Relaxed surfaces of K2ReF8 (Pnma)

Miller indices refer to the conventional cell with roughly a = 8.7 Å, b = 6.0 Å, c = 12.6 Å. A slab's termination, or an adsorbate's site, needn't be the most stable one. Unless it was free, the lattice is the bulk crystal's, which may come from another functional.

A (111) slab (96 F, 24 K and 12 Re atoms, net moment 12 μB), relaxed in r2SCAN+rVV10 with the first 48 atoms held:
132
Lattice="10.2643 0 0 3.2599 13.2144 0 0 0 28.9326" pbc="T T F"
K 6.89 9.158 12.144
F 2.002 5.008 12.242
F 7.778 11.663 12.235
K 2.89 7.512 12.334
F 4.243 0.828 12.395
F 5.47 6.763 12.405
F 5.638 12.692 12.598
F 6.832 4.887 12.67
K 9.598 5.391 12.665
K 6.392 2.272 12.864
F 11.005 8.894 12.961
F 8.972 2.777 13.422
F 7.594 7.01 13.49
F 9.137 12.868 13.701
Re 7.189 12.741 13.753
F 9.14 9.754 14.022
F 6.45 10.959 14.05
F 0.832 1.862 14.057
Re 6.093 6.002 14.092
F 9.208 0.526 14.248
F 4.145 6.061 14.215
F 11.078 7.074 14.4
F 11.28 10.76 14.447
K 3.684 11.328 14.394
K 2.836 3.615 14.538
F 5.504 4.183 14.485
F 5.706 7.868 14.533
F 4.316 1.202 14.685
F 2.375 8.881 14.717
Re 10.691 8.94 14.841
F 10.334 3.984 14.883
F 7.644 5.188 14.911
F 5.687 13.08 14.876
F 7.647 2.075 15.232
Re 9.595 2.201 15.18
F 9.19 7.932 15.442
F 7.812 12.165 15.511
F 5.779 6.048 15.971
K 10.392 12.671 16.069
F 0.882 2.25 16.334
K 7.186 9.551 16.268
F 9.952 10.056 16.262
F 9.282 0.9 16.537
F 11.314 8.179 16.528
K 3.63 7.43 16.599
F 9.006 3.28 16.698
F 4.518 9.935 16.69
K 9.894 5.784 16.789
F 8.433 8.087 7.741
F 7.521 0.185 7.817
F 7.414 2.638 7.955
F 10.035 6.454 8.145
K 6.488 9.627 8.137
F 5.488 1.336 8.21
F 4.179 10.762 8.405
K 9.723 3.695 8.467
K 2.36 7.361 8.61
F 10.495 8.72 8.807
F 1.808 4.721 9.012
F 9.026 1.275 9.199
Re 7.079 1.268 9.278
F 3.926 3.687 9.422
Re 9.131 7.558 9.457
F 12.485 11.437 9.48
F 7.166 7.439 9.582
F 2.007 2.396 9.66
F 4.315 8.872 9.742
F 9.431 12.787 9.652
F 8.53 9.387 9.825
F 8.704 5.712 9.916
K 3.579 0.214 9.99
F 4.259 12.53 10.06
K 6.065 5.021 10.194
F 7.678 2.907 10.263
Re 3.749 10.69 10.287
F 5.717 10.756 10.292
F 3.325 5.772 10.435
F 10.756 6.978 10.366
F 5.64 1.822 10.453
Re 2.513 3.982 10.657
F 12.548 9.487 10.697
F 10.83 3.872 10.821
F 7.691 0.631 11.037
F 8.801 7.646 11.339
K 10.408 11.188 11.544
K 10.239 1.177 11.595
F 4.111 3.943 11.749
F 2.876 11.638 11.757
F 4.315 9.836 11.949
F 2.246 2.608 11.958
F 2.205 5.106 16.984
F 4.274 12.334 16.974
F 3.644 3.305 17.175
F 12.673 10.999 17.183
K 3.285 0.55 17.337
K 6.376 3.754 17.389
F 7.983 7.297 17.594
F 5.834 1.097 17.895
F 5.954 11.07 18.111
F 4.236 5.455 18.235
Re 4.006 10.96 18.275
F 3.195 9.171 18.498
F 11.144 13.12 18.48
F 11.067 4.186 18.641
Re 2.77 4.252 18.646
F 6.028 7.964 18.566
K 10.719 9.921 18.739
F 9.106 12.036 18.67
K 9.945 1.514 18.943
F 2.261 2.412 18.873
F 8.08 9.23 19.017
F 8.254 5.555 19.108
F 2.205 6.07 19.191
F 7.353 2.155 19.281
F 4.513 12.546 19.273
F 9.618 7.503 19.35
F 4.299 3.505 19.453
Re 7.653 7.385 19.475
F 12.858 11.255 19.51
F 4.499 0.453 19.733
Re 6.445 0.46 19.655
F 4.712 10.221 19.921
F 6.289 6.222 20.126
K 4.16 7.581 20.323
F 2.34 4.18 20.528
K 7.061 11.248 20.466
F 8.036 0.392 20.722
K 10.296 5.315 20.795
F 6.749 8.489 20.787
F 9.37 12.304 20.978
F 6.003 1.543 21.116
F 8.351 6.855 21.192

A (001) slab (32 F, 8 K and 4 Re atoms, net moment 4 μB), relaxed in r2SCAN+rVV10:
44
Lattice="5.7845 0 0 0 8.4792 0 0 0 29.3456" pbc="T T F"
F 1.446 6.568 8.122
K 4.338 7.141 8.067
F 3.038 5.273 9.222
F 5.638 5.273 9.222
F 0.262 7.573 9.932
F 2.63 7.573 9.932
Re 1.446 6.038 10.012
F 1.446 4.187 10.485
K 4.338 3.771 11.199
F 0.256 5.933 11.55
F 2.636 5.933 11.55
F 0.268 1.697 11.623
F 2.624 1.697 11.623
K 4.338 8.013 12.18
F 1.446 8.392 12.728
Re 1.446 1.804 13.153
F 0.27 3.368 13.253
F 2.622 3.368 13.253
F 3.051 1.091 13.906
F 5.625 1.091 13.906
K 1.446 5.67 13.946
F 4.338 6.176 14.288
F 1.446 2.304 15.058
K 4.338 2.809 15.399
F 0.159 7.389 15.439
F 2.733 7.389 15.439
F 3.162 5.111 16.093
F 5.515 5.111 16.093
Re 4.338 6.675 16.193
F 4.338 0.087 16.618
K 1.446 0.466 17.166
F 3.161 6.783 17.722
F 5.516 6.783 17.722
F 3.148 2.546 17.796
F 5.528 2.546 17.796
K 1.446 4.708 18.146
F 4.338 4.292 18.861
Re 4.338 2.442 19.334
F 3.154 0.906 19.414
F 5.522 0.906 19.414
F 0.146 3.206 20.123
F 2.746 3.206 20.123
F 4.338 1.911 21.224
K 1.446 1.338 21.279

A (110) slab (96 F, 24 K and 12 Re atoms, net moment 12 μB), relaxed in r2SCAN+rVV10 with the first 82 atoms held:
132
Lattice="10.2643 0 0 0 12.3201 0 0 0 33.227" pbc="T T F"
K 3.132 0.733 12.221
F 0.983 11.537 12.307
F 5.712 1.406 12.558
F 5.93 6.943 12.578
F 6.692 9.219 12.575
K 3.926 8.751 12.763
F 2.244 3.101 13.042
F 1.258 9.261 13.018
F 9.382 10.352 12.984
F 4.384 4.192 13.075
K 9.841 2.591 13.297
F 7.837 0.783 13.481
F 7.074 3.059 13.485
F 8.054 7.566 13.501
F 2.519 5.377 13.753
K 0.37 6.893 13.838
F 2.617 10.914 13.948
Re 0.669 10.815 14.042
F 5.949 11.926 14.143
F 1.056 0.394 14.306
Re 6.335 1.505 14.406
F 4.387 1.406 14.5
K 6.634 5.427 14.61
F 4.485 6.943 14.696
F 9.214 4.754 14.948
F 10.194 9.261 14.964
F 9.432 11.537 14.967
K 7.428 9.73 15.152
F 5.747 3.059 15.431
F 2.62 8.128 15.373
F 4.76 9.219 15.407
F 7.886 1.968 15.464
K 3.079 3.57 15.686
F 0.312 3.101 15.874
F 1.075 5.377 15.87
F 1.292 10.914 15.89
F 6.022 0.783 16.142
K 3.873 11.587 16.227
F 6.119 7.566 16.337
Re 4.172 7.665 16.432
F 9.451 6.554 16.532
F 4.558 5.766 16.695
Re 9.837 4.655 16.795
F 7.89 4.754 16.89
K 10.136 0.733 17
F 7.987 11.537 17.085
F 2.452 1.406 17.337
F 2.67 6.943 17.357
F 3.432 9.219 17.353
K 0.666 8.751 17.541
F 9.249 3.101 17.82
F 8.262 9.261 17.796
F 6.123 10.352 17.762
F 1.124 4.192 17.854
K 6.581 2.591 18.075
F 4.577 0.783 18.26
F 3.815 3.059 18.263
F 4.795 7.566 18.279
F 9.524 5.377 18.531
K 7.375 6.893 18.617
F 9.622 10.914 18.727
Re 7.674 10.815 18.821
F 2.689 11.926 18.921
F 8.06 0.394 19.084
Re 3.075 1.505 19.185
F 1.127 1.406 19.279
K 3.374 5.427 19.389
F 1.225 6.943 19.474
F 5.954 4.754 19.726
F 6.934 9.261 19.742
F 6.172 11.537 19.746
K 4.168 9.73 19.93
F 4.626 1.968 20.243
F 2.487 3.059 20.209
F 9.625 8.128 20.152
F 1.5 9.219 20.185
K 10.083 3.57 20.464
F 8.079 5.377 20.649
F 7.317 3.101 20.652
F 8.297 10.914 20.669
F 2.762 0.783 20.92
K 0.613 11.587 21.006
F 8.95 1.237 7.97
F 0.037 2.914 8.818
F 0.779 0.52 8.98
F 9.031 11.824 9.595
Re 9.546 1.417 9.738
F 7.574 1.405 9.87
K 9.925 5.265 9.913
F 7.737 6.898 9.905
F 2.173 4.77 10.218
K 0.171 9.901 10.421
F 5.885 8.136 10.62
F 8.004 9.202 10.632
F 8.944 3.042 10.743
F 0.814 1.92 10.838
K 6.28 3.574 10.98
F 3.568 3.101 11.109
F 4.322 5.378 11.059
K 7.176 11.589 11.435
F 9.232 0.745 11.522
F 9.387 7.555 11.533
Re 7.425 7.648 11.635
F 2.449 6.584 11.791
F 7.818 5.755 11.924
Re 2.829 4.665 12.001
F 0.867 4.775 12.158
F 2.878 7.545 21.069
Re 0.916 7.655 21.226
F 6.191 6.565 21.303
F 1.295 5.736 21.436
Re 6.584 4.672 21.592
F 4.622 4.765 21.694
F 4.777 11.575 21.705
K 6.833 0.731 21.792
F 0.177 9.219 22.118
F 9.687 6.942 22.168
K 7.729 8.746 22.247
F 2.931 10.4 22.389
F 5.065 9.278 22.484
F 6.005 3.118 22.595
F 8.124 4.184 22.607
K 3.574 2.419 22.806
F 1.571 7.551 23.009
F 6.272 5.422 23.322
K 4.084 7.056 23.314
F 6.435 10.915 23.357
Re 4.463 10.903 23.489
F 4.978 0.496 23.632
F 2.966 11.8 24.247
F 3.708 9.406 24.409
F 5.059 11.083 25.257

A (011) slab (128 F, 32 K and 16 Re atoms, net moment 16 μB), relaxed in r2SCAN+rVV10 with the first 64 atoms held:
176
Lattice="8.4792 0 0 0 13.6105 0 0 0 36.1365" pbc="T T F"
K 2.805 1.278 14.453
K 1.435 8.083 14.453
Re 6.682 1.977 14.781
Re 6.037 8.782 14.781
F 0.081 2.396 14.977
F 3.162 6.167 14.969
F 4.159 9.201 14.977
F 1.078 12.972 14.969
F 0.887 5.418 15.098
F 3.353 12.223 15.098
F 5.126 1.387 15.802
F 7.592 8.193 15.802
F 7.402 0.639 15.932
F 4.321 4.41 15.923
F 5.317 7.444 15.932
F 8.398 11.215 15.923
Re 2.443 4.828 16.12
Re 1.797 11.634 16.12
K 7.044 5.527 16.448
K 5.674 12.333 16.448
F 2.534 2.921 16.525
F 6.774 2.883 16.508
F 1.705 9.726 16.525
F 5.945 9.688 16.508
F 1.975 6.547 16.927
F 2.265 13.353 16.927
F 0.887 4.419 17.226
F 3.353 11.224 17.226
K 0.474 1.73 17.86
F 3.162 4.798 17.884
K 3.766 8.536 17.86
F 1.078 11.603 17.884
K 4.713 2.617 18.276
F 5.317 6.354 18.252
K 8.005 9.422 18.276
F 7.402 13.16 18.252
F 7.592 6.733 18.911
F 5.126 13.539 18.911
F 6.504 4.605 19.21
F 6.214 11.41 19.21
F 6.774 1.426 19.611
F 2.534 1.464 19.629
F 5.945 8.231 19.611
F 1.705 8.269 19.629
K 1.435 5.625 19.689
K 2.805 12.43 19.689
Re 6.037 6.324 20.017
Re 6.682 13.129 20.017
F 3.162 3.708 20.205
F 4.159 6.743 20.213
F 1.078 10.513 20.205
F 0.081 13.548 20.213
F 0.887 2.959 20.334
F 3.353 9.765 20.334
F 7.592 5.734 21.039
F 5.126 12.54 21.039
F 4.321 1.951 21.159
F 5.317 4.986 21.168
F 8.398 8.756 21.159
F 7.402 11.791 21.168
Re 2.443 2.37 21.356
Re 1.797 9.175 21.356
K 7.044 3.069 21.684
K 5.674 9.874 21.684
F 7.46 4.234 7.791
F 5.259 11.039 7.791
K 7.782 0.641 8.125
K 4.937 7.446 8.125
F 5.187 4.788 8.46
F 7.532 11.593 8.46
F 6.157 2.599 8.808
F 6.562 9.404 8.808
F 6.923 6.199 9.127
F 5.796 13.004 9.127
F 2.586 6.334 9.161
F 1.654 13.14 9.161
K 2.852 3.717 9.316
K 1.387 10.522 9.316
Re 6.745 4.315 9.544
Re 5.973 11.121 9.544
F 1.1 1.802 9.586
F 3.139 8.607 9.586
F 3.333 1.021 9.847
F 0.152 4.654 9.763
F 0.906 7.826 9.847
F 4.087 11.459 9.763
F 5.163 3.815 10.602
F 7.556 10.62 10.602
F 8.354 0.12 10.661
F 7.411 2.962 10.718
F 4.365 6.926 10.661
F 5.308 9.768 10.718
Re 1.778 0.485 10.84
Re 2.462 7.291 10.84
K 5.633 1.107 11.228
K 7.086 7.912 11.228
F 6.856 5.253 11.272
F 2.591 5.399 11.309
F 5.862 12.058 11.272
F 1.649 12.205 11.309
F 2.223 2.235 11.596
F 2.017 9.04 11.596
F 3.307 0.088 11.986
F 0.933 6.893 11.986
F 1.054 0.506 12.607
K 0.481 4.171 12.622
F 3.186 7.312 12.607
K 3.759 10.976 12.622
F 7.394 1.996 13.021
K 4.743 5.092 13.04
F 5.325 8.801 13.021
K 7.976 11.897 13.04
F 5.124 2.388 13.677
F 7.595 9.193 13.677
F 6.205 0.253 13.979
F 6.513 7.058 13.979
F 2.536 3.923 14.392
F 6.777 3.883 14.374
F 1.703 10.728 14.392
F 5.941 10.688 14.374
F 6.776 0.424 21.744
F 5.943 7.229 21.744
F 2.538 0.464 21.763
F 1.702 7.269 21.763
F 1.966 4.094 22.157
F 2.274 10.899 22.157
F 0.884 1.959 22.459
F 3.356 8.764 22.459
F 3.154 2.351 23.115
K 3.736 6.06 23.097
F 1.085 9.156 23.115
K 0.504 12.865 23.097
K 4.721 0.176 23.515
F 5.293 3.84 23.53
K 7.998 6.981 23.515
F 7.426 10.646 23.53
F 7.547 4.259 24.15
F 5.172 11.064 24.15
F 6.462 2.112 24.541
F 6.257 8.917 24.541
F 5.888 5.753 24.827
F 6.83 12.558 24.827
K 1.393 3.24 24.908
F 1.623 5.899 24.864
K 2.846 10.045 24.908
F 2.617 12.705 24.864
Re 6.017 3.861 25.296
Re 6.701 10.667 25.296
F 3.171 1.385 25.418
F 1.068 8.19 25.418
F 0.923 0.532 25.534
F 4.114 4.226 25.476
F 3.316 7.337 25.534
F 0.125 11.032 25.476
F 7.573 3.326 26.289
F 5.146 10.131 26.289
F 8.327 6.498 26.373
F 4.392 13.304 26.373
Re 2.506 0.031 26.592
F 5.34 2.545 26.55
Re 1.734 6.837 26.592
F 7.379 9.35 26.55
K 7.092 0.63 26.82
K 5.627 7.435 26.82
F 5.893 4.818 26.976
F 1.556 4.953 27.01
F 6.825 11.623 26.976
F 2.684 11.759 27.01
F 1.918 1.748 27.328
F 2.322 8.553 27.328
F 3.292 6.364 27.676
F 0.947 13.17 27.676
K 3.542 3.706 28.011
K 0.697 10.511 28.011
F 3.22 0.113 28.346
F 1.019 6.918 28.346
